Relaxed structures: Pm-3m Ti3AlN(100) on Fm-3m Cu(111)

5 cells of Ti3AlN(100) on 15 of Cu(111), with [02-1] along [3-41]; the film is strained by +0.9% and −2.9% in the plane and +1.3% along its normal. The learned potential PET-MAD placed the film on the substrate, for up to three pairs of terminations. DFT then relaxed up to 6 Å on each side of the interface, with the rest of the substrate held and the rest of the film rigid, and the same atoms of each slab alone.

The interface (15 Al, 90 Cu, 15 N and 45 Ti atoms), relaxed in r2SCAN+rVV10:
165
Lattice="-2.5239 8.7432 0 -8.8338 -2.1858 0 0 0 36" pbc="T T F"
Cu -7.571 -1.462 6.557
Cu -8.833 0.724 6.557
Cu -6.309 0.724 6.557
Cu -3.785 0.724 6.557
Cu -1.261 0.724 6.557
Cu -10.095 2.909 6.557
Cu -7.571 2.909 6.557
Cu -5.047 2.909 6.557
Cu -2.523 2.909 6.557
Cu -8.833 5.095 6.557
Cu -6.309 5.095 6.557
Cu -3.785 5.095 6.557
Cu -7.571 7.281 6.557
Cu -5.047 7.281 6.557
Cu -2.523 7.281 6.557
Cu -8.834 -0.734 8.584
Cu -6.31 -0.734 8.584
Cu -3.786 -0.734 8.584
Cu -7.572 1.452 8.584
Cu -5.048 1.452 8.584
Cu -2.524 1.452 8.584
Cu -8.834 3.638 8.584
Cu -6.31 3.638 8.584
Cu -3.786 3.638 8.584
Cu -1.262 3.638 8.584
Cu -10.096 5.823 8.584
Cu -7.572 5.824 8.584
Cu -5.048 5.824 8.584
Cu -2.524 5.824 8.584
Cu -3.786 8.009 8.584
Cu -8.829 -2.184 10.617
Cu -7.567 0.002 10.617
Cu -5.043 0.002 10.617
Cu -2.519 0.002 10.617
Cu -8.829 2.188 10.617
Cu -6.305 2.188 10.617
Cu -3.781 2.188 10.617
Cu -1.257 2.188 10.617
Cu -10.091 4.374 10.617
Cu -7.567 4.374 10.617
Cu -5.043 4.374 10.617
Cu -2.519 4.374 10.617
Cu -8.829 6.559 10.617
Cu -6.305 6.559 10.617
Cu -3.781 6.559 10.617
Cu -8.836 0.724 12.642
Cu -6.302 0.706 12.637
Cu -3.775 0.719 12.644
Cu -10.091 2.919 12.642
Cu -7.566 2.929 12.645
Cu -5.047 2.911 12.639
Cu -2.521 2.915 12.643
Cu -7.545 -1.464 12.662
Cu -1.241 0.703 12.651
Cu -8.818 5.118 12.697
Cu -6.298 5.106 12.673
Cu -3.777 5.121 12.657
Cu -7.538 7.274 12.688
Cu -5.02 7.295 12.698
Cu -2.504 7.3 12.707
Cu -5.057 1.431 14.644
Cu -2.493 1.433 14.627
Cu -7.567 1.469 14.617
Cu -3.799 3.678 14.64
Cu -8.823 -0.758 14.655
Cu -6.262 -0.765 14.703
Cu -3.746 -0.712 14.75
Cu -8.846 3.642 14.677
Cu -6.303 3.638 14.693
Cu -1.269 3.653 14.678
Cu -5.046 5.832 14.73
Cu -2.513 5.83 14.706
Cu -7.543 5.83 14.79
Cu -10.072 5.854 14.797
Cu -3.757 8.026 14.836
Cu -3.758 2.192 16.517
Cu -7.562 0.01 16.565
Cu -8.795 2.13 16.713
Cu -6.277 2.146 16.718
Cu -1.239 2.205 16.653
Cu -7.627 4.272 16.725
Cu -5.064 0.038 16.802
Cu -10.113 4.321 16.78
Cu -5.112 4.317 16.822
Cu -2.575 4.308 16.772
Cu -3.761 6.477 16.772
Cu -2.537 0.098 16.919
Cu -6.234 6.595 16.855
Cu -8.786 -2.13 17.027
Cu -8.747 6.548 16.974
Ti -7.228 -0.515 18.934
Ti -4.283 2.096 18.894
Ti -10.028 2.563 18.927
Al -4.313 -0.778 18.985
Al -1.331 1.804 18.994
Al -7.191 2.335 18.971
Al -4.052 4.936 18.976
Ti -6.955 5.157 18.958
Al -9.893 5.405 18.994
Ti -3.968 7.709 18.987
Ti -8.768 -1.838 21.036
N -7.246 -0.534 21.007
Ti -2.834 0.562 21.042
Ti -5.738 0.779 21.003
Ti -8.645 0.987 21.013
N -4.226 2.087 20.985
N -10.027 2.524 21.012
Ti -2.702 3.384 21.001
Ti -5.595 3.63 21.023
Ti -8.501 3.826 21.023
N -6.997 5.149 21.025
Ti -2.575 6.238 21.048
Ti -5.492 6.471 21.046
N -3.965 7.767 21.043
Ti -8.396 6.67 21.053
Al -4.352 -0.751 23.103
Ti -7.262 -0.525 23.104
Al -1.321 1.871 23.099
Ti -4.222 2.091 23.096
Al -7.122 2.305 23.093
Ti -10.014 2.509 23.105
Al -4.091 4.925 23.101
Ti -6.993 5.139 23.112
Al -9.898 5.367 23.106
Ti -3.973 7.783 23.118
Ti -8.765 -1.847 25.193
N -7.25 -0.536 25.187
Ti -2.832 0.558 25.198
Ti -5.736 0.776 25.193
Ti -8.637 0.995 25.198
N -4.221 2.087 25.187
N -10.026 2.524 25.187
Ti -2.708 3.399 25.193
Ti -5.609 3.618 25.198
Ti -8.513 3.836 25.193
N -6.998 5.147 25.187
Ti -2.58 6.241 25.198
Ti -5.484 6.459 25.193
Ti -8.385 6.679 25.198
N -3.969 7.77 25.187
Al -4.344 -0.754 27.274
Ti -7.248 -0.534 27.266
Al -1.315 1.869 27.274
Ti -4.22 2.089 27.266
Al -7.12 2.306 27.274
Ti -10.025 2.526 27.266
Al -4.091 4.929 27.274
Ti -6.996 5.149 27.266
Al -9.897 5.367 27.274
Ti -3.967 7.772 27.266
Ti -8.764 -1.847 29.154
Ti -2.829 0.556 29.157
Ti -5.735 0.776 29.154
Ti -8.634 0.993 29.157
Ti -2.706 3.399 29.154
Ti -5.606 3.616 29.157
Ti -8.511 3.836 29.154
Ti -2.577 6.239 29.157
Ti -5.482 6.459 29.154
Ti -8.382 6.676 29.157
N -7.247 -0.537 29.494
N -4.218 2.086 29.494
N -10.023 2.523 29.494
N -6.995 5.146 29.494
N -3.966 7.769 29.494

The strained slab of Pm-3m Ti3AlN(100) alone (15 Al, 15 N and 45 Ti atoms), relaxed in r2SCAN+rVV10:
75
Lattice="-2.5239 8.7432 0 -8.8338 -2.1858 0 0 0 24" pbc="T T F"
Al -4.347 -0.746 6.772
Ti -7.249 -0.527 6.759
Al -1.318 1.877 6.772
Ti -4.22 2.096 6.759
Al -7.123 2.314 6.772
Ti -10.025 2.533 6.759
Al -4.094 4.937 6.772
Ti -6.997 5.156 6.759
Al -9.899 5.374 6.772
Ti -3.968 7.779 6.759
Ti -8.764 -1.839 8.81
N -7.249 -0.528 8.774
Ti -2.832 0.566 8.836
Ti -5.735 0.784 8.81
Ti -8.637 1.003 8.836
N -4.221 2.095 8.774
N -10.025 2.533 8.774
Ti -2.706 3.407 8.81
Ti -5.609 3.626 8.836
Ti -8.511 3.844 8.81
N -6.997 5.155 8.774
Ti -2.58 6.249 8.836
Ti -5.482 6.467 8.81
Ti -8.385 6.686 8.836
N -3.968 7.779 8.774
Al -4.347 -0.746 10.861
Ti -7.249 -0.527 10.854
Al -1.318 1.877 10.861
Ti -4.221 2.096 10.854
Al -7.123 2.314 10.861
Ti -10.026 2.533 10.854
Al -4.094 4.937 10.861
Ti -6.997 5.156 10.854
Al -9.899 5.374 10.861
Ti -3.968 7.779 10.854
Ti -8.764 -1.84 12.936
N -7.25 -0.529 12.929
Ti -2.832 0.566 12.941
Ti -5.736 0.783 12.936
Ti -8.637 1.003 12.941
N -4.221 2.094 12.929
N -10.026 2.531 12.929
Ti -2.707 3.406 12.936
Ti -5.608 3.626 12.941
Ti -8.512 3.843 12.936
N -6.997 5.154 12.929
Ti -2.579 6.249 12.941
Ti -5.483 6.466 12.936
Ti -8.384 6.686 12.941
N -3.968 7.777 12.929
Al -4.343 -0.746 15.016
Ti -7.248 -0.527 15.008
Al -1.315 1.877 15.016
Ti -4.219 2.096 15.008
Al -7.12 2.314 15.016
Ti -10.024 2.533 15.008
Al -4.091 4.937 15.016
Ti -6.996 5.156 15.008
Al -9.896 5.374 15.016
Ti -3.967 7.779 15.008
Ti -8.763 -1.84 16.896
Ti -2.829 0.563 16.9
Ti -5.734 0.783 16.896
Ti -8.634 1 16.9
Ti -2.706 3.406 16.896
Ti -5.605 3.623 16.9
Ti -8.511 3.843 16.896
Ti -2.577 6.246 16.9
Ti -5.482 6.466 16.896
Ti -8.382 6.683 16.9
N -7.247 -0.53 17.236
N -4.218 2.093 17.236
N -10.023 2.53 17.236
N -6.994 5.153 17.236
N -3.965 7.776 17.236

The interface (15 Al, 90 Cu, 15 N and 45 Ti atoms), relaxed in r2SCAN+rVV10:
165
Lattice="-2.5239 8.7432 0 -8.8338 -2.1858 0 0 0 36" pbc="T T F"
Cu -7.571 -1.462 6.544
Cu -8.833 0.724 6.544
Cu -6.309 0.724 6.544
Cu -3.785 0.724 6.544
Cu -1.261 0.724 6.544
Cu -10.095 2.909 6.544
Cu -7.571 2.909 6.544
Cu -5.047 2.909 6.544
Cu -2.523 2.909 6.544
Cu -8.833 5.095 6.544
Cu -6.309 5.095 6.544
Cu -3.785 5.095 6.544
Cu -7.571 7.281 6.544
Cu -5.047 7.281 6.544
Cu -2.523 7.281 6.544
Cu -8.834 -0.734 8.572
Cu -6.31 -0.734 8.572
Cu -3.786 -0.734 8.572
Cu -7.572 1.452 8.572
Cu -5.048 1.452 8.572
Cu -2.524 1.452 8.572
Cu -8.834 3.638 8.572
Cu -6.31 3.638 8.572
Cu -3.786 3.638 8.572
Cu -1.262 3.638 8.572
Cu -10.096 5.823 8.572
Cu -7.572 5.824 8.572
Cu -5.048 5.824 8.572
Cu -2.524 5.824 8.572
Cu -3.786 8.009 8.572
Cu -8.829 -2.184 10.604
Cu -7.567 0.002 10.604
Cu -5.043 0.002 10.604
Cu -2.519 0.002 10.604
Cu -8.829 2.188 10.604
Cu -6.305 2.188 10.604
Cu -3.781 2.188 10.604
Cu -1.257 2.188 10.604
Cu -10.091 4.374 10.604
Cu -7.567 4.374 10.604
Cu -5.043 4.374 10.604
Cu -2.519 4.374 10.604
Cu -8.829 6.559 10.604
Cu -6.305 6.559 10.604
Cu -3.781 6.559 10.604
Cu -7.557 -1.493 12.631
Cu -8.844 0.715 12.626
Cu -6.317 0.716 12.609
Cu -3.786 0.699 12.627
Cu -1.259 0.694 12.624
Cu -10.082 2.929 12.65
Cu -7.579 2.928 12.636
Cu -5.049 2.918 12.626
Cu -2.534 2.914 12.626
Cu -7.543 7.257 12.646
Cu -8.814 5.109 12.728
Cu -6.292 5.116 12.699
Cu -3.772 5.111 12.68
Cu -5.014 7.267 12.682
Cu -2.498 7.286 12.713
Cu -8.831 -0.791 14.596
Cu -6.284 -0.771 14.599
Cu -5.071 1.441 14.609
Cu -2.527 1.43 14.601
Cu -7.593 1.462 14.621
Cu -1.278 3.653 14.639
Cu -3.746 -0.774 14.687
Cu -6.318 3.633 14.66
Cu -3.804 3.629 14.681
Cu -2.492 5.819 14.742
Cu -8.828 3.63 14.756
Cu -5.01 5.824 14.817
Cu -3.76 8.002 14.795
Cu -10.064 5.836 14.857
Cu -7.539 5.845 14.853
Cu -7.554 -0.056 16.496
Cu -1.248 2.152 16.541
Cu -5.058 -0.033 16.58
Cu -3.795 2.091 16.624
Cu -6.341 2.114 16.683
Cu -2.57 0.041 16.765
Cu -8.864 2.022 16.82
Cu -10.043 4.313 16.842
Cu -7.541 4.296 16.773
Cu -5.116 4.251 16.78
Cu -2.572 4.275 16.755
Cu -0.018 0.024 16.933
Cu -3.649 6.506 16.904
Cu -6.211 6.545 16.987
Cu -8.808 6.617 17.087
Ti -7.718 -0.258 18.934
Ti -1.878 1.986 18.93
Ti -4.74 -0.488 19.017
Ti -4.714 2.384 18.985
N -0.357 0.575 19.147
Ti -7.551 2.603 19.08
N -8.961 4.072 19.071
Ti -1.568 4.894 19.128
Ti -4.487 5.173 19.109
N -5.911 6.685 19.111
Ti -4.352 7.933 19.072
N -6.182 1.021 19.25
N -3.129 3.607 19.198
Ti -7.443 5.394 19.187
Ti -10.307 5.595 19.211
Ti -0.4 0.625 21.243
Al -3.265 0.778 21.189
Al -9.065 1.22 21.191
Al -6.033 3.853 21.204
Ti -8.914 4.021 21.248
Al -3.009 6.457 21.207
Al -8.816 6.907 21.211
Ti -6.16 0.998 21.272
Ti -3.122 3.559 21.267
Ti -5.929 6.733 21.251
Ti -4.785 -0.536 23.314
Ti -7.688 -0.307 23.31
N -0.361 0.557 23.333
N -6.168 0.999 23.347
Ti -1.755 2.082 23.325
Ti -4.651 2.31 23.317
Ti -7.545 2.537 23.309
N -3.136 3.621 23.346
N -8.942 4.061 23.346
Ti -1.608 4.917 23.292
Ti -4.513 5.162 23.288
Ti -7.429 5.374 23.285
Ti -10.339 5.58 23.274
N -5.911 6.68 23.344
Ti -4.409 8.002 23.298
Ti -0.361 0.561 25.412
Al -3.266 0.778 25.391
Ti -6.166 0.999 25.412
Al -9.071 1.216 25.391
Ti -3.137 3.622 25.412
Al -6.042 3.839 25.391
Ti -8.942 4.059 25.412
Al -3.013 6.462 25.391
Ti -5.914 6.682 25.412
Al -8.818 6.899 25.391
Ti -4.78 -0.529 27.467
Ti -7.687 -0.314 27.487
N -0.367 0.559 27.482
N -6.172 0.996 27.482
Ti -1.752 2.094 27.467
Ti -4.658 2.309 27.487
Ti -7.557 2.531 27.467
N -3.143 3.619 27.482
N -8.949 4.056 27.482
Ti -1.63 4.932 27.487
Ti -4.528 5.154 27.467
Ti -7.435 5.369 27.487
Ti -10.333 5.591 27.467
N -5.92 6.679 27.482
Ti -4.406 7.992 27.487
Ti -0.362 0.566 29.512
Al -3.265 0.782 29.461
Ti -6.167 1.003 29.512
Al -9.071 1.219 29.461
Ti -3.138 3.626 29.512
Al -6.042 3.842 29.461
Ti -8.943 4.063 29.512
Al -3.013 6.465 29.461
Ti -5.915 6.686 29.512
Al -8.818 6.903 29.461

The strained slab of Pm-3m Ti3AlN(100) alone (15 Al, 15 N and 45 Ti atoms), relaxed in r2SCAN+rVV10:
75
Lattice="-2.5239 8.7432 0 -8.8338 -2.1858 0 0 0 24" pbc="T T F"
N -0.383 0.539 6.758
N -6.188 0.976 6.757
N -3.16 3.599 6.758
N -8.965 4.036 6.757
N -5.936 6.659 6.757
Ti -4.8 -0.554 7.086
Ti -7.703 -0.334 7.063
Ti -1.772 2.069 7.087
Ti -4.674 2.288 7.064
Ti -7.577 2.507 7.085
Ti -1.646 4.912 7.065
Ti -4.548 5.129 7.085
Ti -7.45 5.348 7.063
Ti -10.352 5.567 7.085
Ti -4.421 7.971 7.066
Ti -0.382 0.54 8.981
Al -3.286 0.758 8.965
Ti -6.189 0.977 8.98
Al -9.092 1.196 8.964
Ti -3.161 3.6 8.981
Al -6.062 3.818 8.964
Ti -8.962 4.038 8.98
Al -3.033 6.441 8.964
Ti -5.936 6.658 8.98
Al -8.838 6.878 8.964
Ti -4.8 -0.554 11.062
Ti -7.703 -0.335 11.055
N -0.384 0.539 11.052
N -6.189 0.976 11.052
Ti -1.771 2.07 11.062
Ti -4.674 2.288 11.055
Ti -7.576 2.506 11.063
N -3.16 3.599 11.052
N -8.965 4.036 11.052
Ti -1.646 4.911 11.054
Ti -4.547 5.13 11.063
Ti -7.45 5.347 11.056
Ti -10.351 5.568 11.062
N -5.936 6.659 11.051
Ti -4.421 7.97 11.054
Ti -0.381 0.54 13.135
Al -3.286 0.757 13.113
Ti -6.186 0.977 13.135
Al -9.091 1.194 13.113
Ti -3.158 3.6 13.135
Al -6.062 3.817 13.113
Ti -8.963 4.037 13.135
Al -3.034 6.44 13.113
Ti -5.934 6.66 13.135
Al -8.839 6.878 13.113
Ti -4.801 -0.551 15.189
Ti -7.707 -0.336 15.21
N -0.388 0.537 15.204
N -6.193 0.975 15.204
Ti -1.772 2.072 15.189
Ti -4.679 2.287 15.21
Ti -7.577 2.509 15.189
N -3.164 3.598 15.204
N -8.969 4.035 15.204
Ti -1.65 4.91 15.21
Ti -4.548 5.133 15.189
Ti -7.455 5.347 15.21
Ti -10.353 5.57 15.189
N -5.94 6.658 15.204
Ti -4.426 7.97 15.21
Ti -0.382 0.544 17.234
Al -3.286 0.761 17.184
Ti -6.187 0.981 17.234
Al -9.091 1.198 17.184
Ti -3.159 3.604 17.234
Al -6.062 3.821 17.184
Ti -8.964 4.042 17.234
Al -3.033 6.444 17.184
Ti -5.935 6.665 17.234
Al -8.838 6.881 17.184
